Relaxed structures from a DFT study of a single Cu adatom at a close-packed step of Ta(110)

They can include metastable forms and reference structures, such as a clean host or a free molecule. Learned potentials proposed many of the starting structures, and made any amorphous part.

A clean slab (Ta80, net moment 0.1 μB), relaxed in r2SCAN+rVV10 with the first 40 atoms held:
80
Lattice="11.4114 0 0 0 12.3258 0 0 0 25.2" pbc="T T F"
Ta 0.951 3.522 2
Ta 3.804 3.522 2
Ta 6.657 3.522 2
Ta 9.509 3.522 2
Ta 1.902 0.88 2.508
Ta 4.755 0.88 2.508
Ta 7.608 0.88 2.508
Ta 10.46 0.88 2.508
Ta 0 10.565 3.017
Ta 2.853 10.565 3.017
Ta 5.706 10.565 3.017
Ta 8.559 10.565 3.017
Ta 0.951 7.924 3.525
Ta 3.804 7.924 3.525
Ta 6.657 7.924 3.525
Ta 9.509 7.924 3.525
Ta 1.902 5.282 4.033
Ta 4.755 5.282 4.033
Ta 7.608 5.282 4.033
Ta 10.46 5.282 4.033
Ta 0 2.641 4.542
Ta 2.853 2.641 4.542
Ta 5.706 2.641 4.542
Ta 8.559 2.641 4.542
Ta 0.951 0 5.05
Ta 3.804 0 5.05
Ta 6.657 0 5.05
Ta 9.509 0 5.05
Ta 1.902 9.684 5.558
Ta 4.755 9.684 5.558
Ta 7.608 9.684 5.558
Ta 10.46 9.684 5.558
Ta 0 7.043 6.066
Ta 2.853 7.043 6.066
Ta 5.706 7.043 6.066
Ta 8.559 7.043 6.066
Ta 0.951 4.402 6.575
Ta 3.804 4.402 6.575
Ta 6.657 4.402 6.575
Ta 9.509 4.402 6.575
Ta 1.903 1.739 7.042
Ta 4.756 1.739 7.042
Ta 7.609 1.74 7.043
Ta 10.462 1.739 7.043
Ta 0.014 11.434 7.605
Ta 2.867 11.434 7.604
Ta 5.72 11.434 7.606
Ta 8.573 11.435 7.606
Ta 0.968 8.81 8.087
Ta 3.821 8.81 8.087
Ta 6.674 8.81 8.087
Ta 9.527 8.81 8.087
Ta 1.903 6.164 8.578
Ta 4.756 6.164 8.578
Ta 7.609 6.165 8.578
Ta 10.462 6.165 8.578
Ta 0.002 3.504 9.047
Ta 2.854 3.504 9.047
Ta 5.707 3.503 9.047
Ta 8.56 3.504 9.048
Ta 0.918 0.845 9.639
Ta 3.771 0.845 9.641
Ta 6.626 0.846 9.642
Ta 9.478 0.847 9.642
Ta 1.964 10.502 10.091
Ta 4.816 10.502 10.092
Ta 7.668 10.502 10.09
Ta 10.522 10.501 10.092
Ta 0.023 7.874 10.523
Ta 2.875 7.873 10.523
Ta 5.727 7.875 10.523
Ta 8.581 7.876 10.522
Ta 0.925 5.236 11.019
Ta 3.776 5.237 11.018
Ta 6.627 5.24 11.017
Ta 9.481 5.24 11.018
Ta 1.947 2.703 11.428
Ta 4.8 2.705 11.428
Ta 7.652 2.712 11.43
Ta 10.505 2.714 11.429

A clean slab (Ta80), relaxed in PBEsol with the first 40 atoms held:
80
Lattice="11.3674 0 0 0 12.2782 0 0 0 25.1027" pbc="T T F"
Ta 0.947 3.508 1.992
Ta 3.789 3.508 1.992
Ta 6.631 3.508 1.992
Ta 9.473 3.508 1.992
Ta 1.895 0.877 2.499
Ta 4.736 0.877 2.499
Ta 7.578 0.877 2.499
Ta 10.42 0.877 2.499
Ta 0 10.524 3.005
Ta 2.842 10.524 3.005
Ta 5.684 10.524 3.005
Ta 8.526 10.524 3.005
Ta 0.947 7.893 3.511
Ta 3.789 7.893 3.511
Ta 6.631 7.893 3.511
Ta 9.473 7.893 3.511
Ta 1.895 5.262 4.018
Ta 4.736 5.262 4.018
Ta 7.578 5.262 4.018
Ta 10.42 5.262 4.018
Ta 0 2.631 4.524
Ta 2.842 2.631 4.524
Ta 5.684 2.631 4.524
Ta 8.526 2.631 4.524
Ta 0.947 0 5.03
Ta 3.789 0 5.03
Ta 6.631 0 5.03
Ta 9.473 0 5.03
Ta 1.895 9.647 5.537
Ta 4.736 9.647 5.537
Ta 7.578 9.647 5.537
Ta 10.42 9.647 5.537
Ta 0 7.016 6.043
Ta 2.842 7.016 6.043
Ta 5.684 7.016 6.043
Ta 8.526 7.016 6.043
Ta 0.947 4.385 6.549
Ta 3.789 4.385 6.549
Ta 6.631 4.385 6.549
Ta 9.473 4.385 6.549
Ta 1.899 1.731 7.02
Ta 4.741 1.731 7.02
Ta 7.583 1.731 7.02
Ta 10.425 1.731 7.02
Ta 0.015 11.395 7.58
Ta 2.857 11.395 7.58
Ta 5.699 11.395 7.58
Ta 8.541 11.395 7.58
Ta 0.962 8.779 8.054
Ta 3.804 8.779 8.054
Ta 6.646 8.779 8.054
Ta 9.488 8.779 8.054
Ta 1.897 6.144 8.545
Ta 4.739 6.144 8.545
Ta 7.581 6.144 8.545
Ta 10.422 6.144 8.545
Ta 0.009 3.492 9.011
Ta 2.85 3.492 9.011
Ta 5.692 3.492 9.011
Ta 8.534 3.492 9.011
Ta 0.92 0.848 9.613
Ta 3.762 0.848 9.613
Ta 6.604 0.848 9.613
Ta 9.445 0.848 9.613
Ta 1.952 10.465 10.044
Ta 4.794 10.465 10.044
Ta 7.636 10.465 10.044
Ta 10.478 10.465 10.044
Ta 0.023 7.85 10.478
Ta 2.865 7.85 10.478
Ta 5.706 7.85 10.478
Ta 8.548 7.85 10.478
Ta 0.926 5.218 10.973
Ta 3.768 5.218 10.973
Ta 6.61 5.218 10.973
Ta 9.452 5.218 10.973
Ta 1.96 2.705 11.384
Ta 4.802 2.705 11.384
Ta 7.644 2.705 11.384
Ta 10.486 2.705 11.384

A clean slab (Ta80), relaxed in RPBE with the first 40 atoms held:
80
Lattice="11.5673 0 0 0 12.4941 0 0 0 25.5442" pbc="T T F"
Ta 0.964 3.57 2.027
Ta 3.856 3.57 2.027
Ta 6.748 3.57 2.027
Ta 9.639 3.57 2.027
Ta 1.928 0.892 2.543
Ta 4.82 0.892 2.543
Ta 7.712 0.892 2.543
Ta 10.603 0.892 2.543
Ta 0 10.709 3.058
Ta 2.892 10.709 3.058
Ta 5.784 10.709 3.058
Ta 8.675 10.709 3.058
Ta 0.964 8.032 3.573
Ta 3.856 8.032 3.573
Ta 6.748 8.032 3.573
Ta 9.639 8.032 3.573
Ta 1.928 5.355 4.088
Ta 4.82 5.355 4.088
Ta 7.712 5.355 4.088
Ta 10.603 5.355 4.088
Ta 0 2.677 4.604
Ta 2.892 2.677 4.604
Ta 5.784 2.677 4.604
Ta 8.675 2.677 4.604
Ta 0.964 0 5.119
Ta 3.856 0 5.119
Ta 6.748 0 5.119
Ta 9.639 0 5.119
Ta 1.928 9.817 5.634
Ta 4.82 9.817 5.634
Ta 7.712 9.817 5.634
Ta 10.603 9.817 5.634
Ta 0 7.139 6.149
Ta 2.892 7.139 6.149
Ta 5.784 7.139 6.149
Ta 8.675 7.139 6.149
Ta 0.964 4.462 6.665
Ta 3.856 4.462 6.665
Ta 6.748 4.462 6.665
Ta 9.639 4.462 6.665
Ta 1.927 1.765 7.142
Ta 4.819 1.765 7.142
Ta 7.711 1.765 7.142
Ta 10.603 1.765 7.142
Ta 0.011 11.593 7.709
Ta 2.902 11.593 7.709
Ta 5.794 11.593 7.709
Ta 8.686 11.593 7.709
Ta 0.979 8.931 8.198
Ta 3.871 8.931 8.198
Ta 6.763 8.931 8.198
Ta 9.654 8.931 8.198
Ta 1.93 6.249 8.699
Ta 4.822 6.249 8.699
Ta 7.713 6.249 8.699
Ta 10.605 6.249 8.699
Ta 0.007 3.554 9.173
Ta 2.899 3.554 9.173
Ta 5.791 3.554 9.173
Ta 8.683 3.554 9.173
Ta 0.93 0.865 9.771
Ta 3.822 0.865 9.771
Ta 6.714 0.865 9.771
Ta 9.606 0.865 9.771
Ta 1.983 10.651 10.209
Ta 4.875 10.651 10.209
Ta 7.767 10.651 10.209
Ta 10.659 10.651 10.209
Ta 0.022 7.986 10.657
Ta 2.914 7.986 10.657
Ta 5.806 7.986 10.657
Ta 8.698 7.986 10.657
Ta 0.941 5.302 11.165
Ta 3.833 5.302 11.165
Ta 6.725 5.302 11.165
Ta 9.617 5.302 11.165
Ta 2.001 2.75 11.584
Ta 4.893 2.75 11.584
Ta 7.785 2.75 11.584
Ta 10.676 2.75 11.584
